Relaxed structures: R-3m KYS2(10-14) on Fddd Ag2SeO4(011)

3 cells of KYS2(10-14) on 2 of Ag2SeO4(011), with [20-2-1] along [01-1]; the film is strained by −1.4% and −3.9% in the plane and +1.3% along its normal. The learned potential PET-MAD placed the film on the substrate, for up to three pairs of terminations. DFT then relaxed up to 6 Å on each side of the interface, with the rest of the substrate held and the rest of the film rigid, and the same atoms of each slab alone.

The interface (48 Ag, 21 K, 96 O, 42 S, 24 Se and 21 Y atoms), relaxed in r2SCAN+rVV10:
252
Lattice="0 8.2914 0 -11.9147 0 0 0 0 57.6" pbc="T T F"
O -11.446 3.708 7.047
O -5.488 3.708 7.047
O -10.926 7.856 7.045
O -4.968 7.856 7.045
Ag -8.976 0.35 7.556
Ag -3.019 0.35 7.556
Ag -7.431 4.503 7.562
Ag -1.473 4.503 7.562
O -6.975 1.056 8.118
O -1.018 1.056 8.118
O -9.439 5.207 8.108
O -3.482 5.207 8.108
Se -10.419 3.872 8.319
Se -4.462 3.872 8.319
Se -5.984 8.019 8.327
Se -0.027 8.019 8.327
O -9.441 2.545 8.474
O -3.484 2.545 8.474
O -6.957 6.689 8.493
O -1 6.689 8.493
O -11.268 4.029 9.747
O -5.31 4.029 9.747
O -11.082 8.184 9.747
O -5.125 8.184 9.747
Ag -7.37 2.665 9.844
Ag -1.412 2.665 9.844
Ag -9.035 6.81 9.844
Ag -3.078 6.81 9.844
Ag -10.407 1.816 10.907
Ag -4.45 1.816 10.907
Ag -5.975 5.958 10.908
Ag -0.018 5.958 10.908
O -8.386 0.468 11.054
O -2.429 0.468 11.054
O -7.998 4.615 11.053
O -2.041 4.615 11.053
O -6.511 1.95 12.243
O -0.554 1.95 12.243
O -9.872 6.096 12.243
O -3.914 6.096 12.243
Se -7.447 0.583 12.418
Se -1.489 0.583 12.418
Se -8.936 4.729 12.418
Se -2.979 4.729 12.418
O -9.872 3.361 12.593
O -3.914 3.361 12.593
O -6.511 7.507 12.593
O -0.554 7.507 12.593
O -8.383 0.706 13.791
O -2.425 0.706 13.791
O -8 4.852 13.791
O -2.043 4.852 13.791
Ag -5.957 3.542 13.894
Ag 0 3.542 13.894
Ag -10.425 7.688 13.894
Ag -4.468 7.688 13.894
Ag -8.936 2.66 14.991
Ag -2.979 2.66 14.991
Ag -7.447 6.806 14.991
Ag -1.489 6.806 14.991
O -10.979 1.351 15.094
O -5.022 1.351 15.094
O -11.361 5.497 15.094
O -5.404 5.497 15.094
O -6.893 2.841 16.292
O -0.936 2.841 16.292
O -9.49 6.987 16.292
O -3.532 6.987 16.292
Se -5.957 1.474 16.467
Se 0 1.474 16.467
Se -10.425 5.619 16.467
Se -4.468 5.619 16.467
O -6.893 0.106 16.642
O -0.936 0.106 16.642
O -9.49 4.252 16.642
O -3.532 4.252 16.642
O -10.979 1.597 17.84
O -5.022 1.597 17.84
O -11.361 5.742 17.84
O -5.404 5.742 17.84
Ag -8.936 0.287 17.943
Ag -2.979 0.287 17.943
Ag -7.447 4.433 17.943
Ag -1.489 4.433 17.943
Ag -10.425 3.551 19.04
Ag -4.468 3.551 19.04
Ag -5.957 7.697 19.04
Ag 0 7.697 19.04
O -8.383 2.241 19.143
O -2.425 2.241 19.143
O -8 6.387 19.143
O -2.043 6.387 19.143
O -6.511 3.732 20.341
O -0.554 3.732 20.341
O -9.872 7.878 20.341
O -3.914 7.878 20.341
Se -7.447 2.364 20.516
Se -1.489 2.364 20.516
Se -8.936 6.51 20.516
Se -2.979 6.51 20.516
O -6.511 0.997 20.691
O -0.554 0.997 20.691
O -9.872 5.143 20.691
O -3.914 5.143 20.691
O -8.383 2.487 21.889
O -2.425 2.487 21.889
O -8 6.633 21.889
O -2.043 6.633 21.889
Ag -10.425 1.178 21.991
Ag -4.468 1.178 21.991
Ag -5.957 5.324 21.991
Ag 0 5.324 21.991
Ag -7.447 0.296 23.089
Ag -1.489 0.296 23.089
Ag -8.936 4.441 23.089
Ag -2.979 4.441 23.089
O -10.979 3.132 23.192
O -5.022 3.132 23.192
O -11.361 7.278 23.192
O -5.404 7.278 23.192
O -9.49 0.477 24.39
O -3.532 0.477 24.39
O -6.893 4.623 24.39
O -0.936 4.623 24.39
Se -5.957 3.255 24.565
Se 0 3.255 24.565
Se -10.425 7.401 24.565
Se -4.468 7.401 24.565
O -6.893 1.888 24.74
O -0.936 1.888 24.74
O -9.49 6.033 24.74
O -3.532 6.033 24.74
O -10.988 3.372 25.944
O -4.976 3.371 25.891
O -11.362 7.521 25.926
O -5.413 7.488 25.921
Ag -8.935 2.207 25.957
Ag -7.526 6.381 25.952
Ag -2.955 2.033 26.118
Ag -1.495 6.103 26.201
O -8.229 0.191 27.056
Ag -5.94 1.095 27.084
Ag -4.285 5.226 27.105
Ag -10.633 5.333 27.101
Ag -11.823 1.241 27.258
O -1.922 8.17 27.264
O -2.159 3.897 27.404
O -8.716 3.773 27.737
O -6.626 5.525 28.041
O -3.912 1.216 28.417
O -6.238 2.9 28.466
Se -7.331 4.119 28.567
O -9.405 6.633 28.578
Se -8.815 8.176 28.58
Se -2.879 8.199 28.628
O -3.781 6.813 28.68
O -10.073 0.919 28.932
Se -1.476 4.018 28.912
O -0.615 5.453 28.876
O -0.391 2.789 29.155
O -7.599 0.082 29.666
O -2.034 0.136 29.989
O -2.691 4.023 30.034
Ag -5.779 6.782 29.963
Ag -4.887 2.093 30.238
Ag -10.068 2.967 30.155
O -7.77 4.266 30.156
Ag -10.812 5.747 30.261
K -11.679 0.371 31.298
S -9.517 6.207 32.244
K -7.493 0.232 32.301
Y -3.28 4.382 32.299
S -5.405 6.167 32.262
K -3.32 0.162 32.389
Y -7.458 4.408 32.376
S -1.37 6.173 32.389
S -5.414 2.525 32.519
S -9.49 2.51 32.579
S -1.401 2.503 32.758
Y -11.454 4.394 32.848
S -7.442 4.356 35.131
S -3.462 4.365 35.145
Y -9.409 2.473 35.448
Y -5.422 2.543 35.406
S -11.373 4.366 35.437
K -9.422 6.716 35.391
K -5.439 6.663 35.393
K -1.473 6.697 35.443
Y -1.498 2.495 35.456
S -7.405 0.686 35.604
S -3.484 0.676 35.633
S -11.396 0.687 35.665
S -9.413 2.582 38.191
S -5.441 2.582 38.191
S -1.47 2.582 38.191
Y -11.398 0.736 38.399
Y -7.427 0.736 38.399
Y -3.455 0.736 38.399
K -11.398 4.882 38.399
K -7.426 4.882 38.399
K -3.455 4.882 38.399
S -9.412 7.181 38.608
S -5.441 7.181 38.608
S -1.469 7.181 38.608
S -11.398 0.778 41.166
S -7.427 0.778 41.166
S -3.455 0.778 41.166
K -9.412 3.077 41.375
K -5.441 3.077 41.375
K -1.469 3.077 41.375
Y -9.413 7.223 41.374
Y -5.441 7.223 41.374
Y -1.47 7.223 41.374
S -11.398 5.377 41.583
S -7.427 5.377 41.583
S -3.455 5.377 41.583
S -9.413 7.265 44.142
S -5.441 7.265 44.142
S -1.47 7.265 44.142
K -11.398 1.273 44.35
K -7.426 1.273 44.35
K -3.455 1.273 44.35
Y -11.398 5.418 44.35
Y -7.427 5.418 44.35
Y -3.455 5.418 44.35
S -9.412 3.572 44.559
S -5.441 3.572 44.559
S -1.469 3.572 44.559
S -11.399 5.461 47.125
S -7.428 5.461 47.125
S -3.456 5.461 47.125
Y -9.414 3.643 47.333
Y -5.442 3.643 47.333
Y -1.47 3.643 47.333
K -9.411 7.729 47.348
K -5.439 7.729 47.348
K -1.468 7.729 47.348
S -11.399 1.756 47.433
S -7.427 1.756 47.433
S -3.455 1.756 47.433
Y -11.399 1.68 50.085
Y -7.427 1.68 50.085
Y -3.456 1.68 50.085
S -9.412 3.572 50.094
S -5.441 3.572 50.094
S -1.469 3.572 50.094
K -11.394 5.904 50.538
K -7.423 5.904 50.538
K -3.451 5.904 50.538
S -9.411 8.258 50.511
S -5.439 8.258 50.511
S -1.468 8.258 50.511

The strained slab of R-3m KYS2(10-14) alone (21 K, 42 S and 21 Y atoms), relaxed in r2SCAN+rVV10:
84
Lattice="0 8.2914 0 -11.9147 0 0 0 0 32" pbc="T T F"
K -11.409 0.255 6.836
K -7.436 0.255 6.836
K -3.464 0.253 6.849
S -9.423 6.188 6.862
S -5.451 6.187 6.861
S -1.479 6.187 6.86
S -9.422 2.584 7.281
S -5.451 2.584 7.282
S -1.479 2.584 7.282
Y -11.408 4.471 7.295
Y -7.437 4.471 7.295
Y -3.466 4.471 7.294
S -11.408 4.402 9.937
S -7.437 4.402 9.937
S -3.465 4.402 9.936
Y -9.423 2.515 10.046
Y -5.451 2.516 10.046
Y -1.479 2.516 10.046
K -9.421 6.721 10.037
K -5.451 6.72 10.038
K -1.479 6.721 10.034
S -11.409 0.699 10.244
S -7.437 0.699 10.244
S -3.465 0.699 10.244
S -9.423 2.593 12.816
S -5.451 2.593 12.816
S -1.48 2.593 12.816
Y -11.409 0.746 13.025
Y -7.437 0.746 13.025
Y -3.466 0.746 13.025
K -11.408 4.892 13.025
K -7.437 4.892 13.025
K -3.465 4.892 13.025
S -9.423 7.191 13.234
S -5.451 7.191 13.234
S -1.48 7.191 13.234
S -11.409 0.788 15.792
S -7.437 0.788 15.792
S -3.466 0.788 15.792
K -9.423 3.088 16
K -5.451 3.088 16
K -1.48 3.088 16
Y -9.423 7.233 16
Y -5.451 7.233 16
Y -1.48 7.233 16
S -11.409 5.387 16.209
S -7.437 5.387 16.209
S -3.465 5.387 16.209
S -9.423 7.276 18.767
S -5.451 7.276 18.767
S -1.48 7.276 18.767
K -11.408 1.283 18.976
K -7.437 1.283 18.976
K -3.465 1.283 18.976
Y -11.409 5.429 18.976
Y -7.437 5.429 18.976
Y -3.466 5.429 18.976
S -9.423 3.583 19.185
S -5.451 3.583 19.185
S -1.48 3.583 19.185
S -11.409 5.472 21.751
S -7.438 5.472 21.751
S -3.466 5.472 21.751
Y -9.424 3.653 21.959
Y -5.452 3.653 21.959
Y -1.481 3.653 21.959
K -9.421 7.739 21.974
K -5.45 7.739 21.974
K -1.478 7.739 21.974
S -11.409 1.766 22.059
S -7.437 1.766 22.059
S -3.466 1.766 22.059
Y -11.409 1.69 24.71
Y -7.437 1.69 24.71
Y -3.466 1.69 24.71
S -9.422 3.583 24.72
S -5.451 3.583 24.72
S -1.479 3.583 24.72
S -9.421 8.268 25.137
S -5.45 8.268 25.137
S -1.478 8.268 25.137
K -11.405 5.915 25.164
K -7.433 5.915 25.164
K -3.462 5.915 25.164
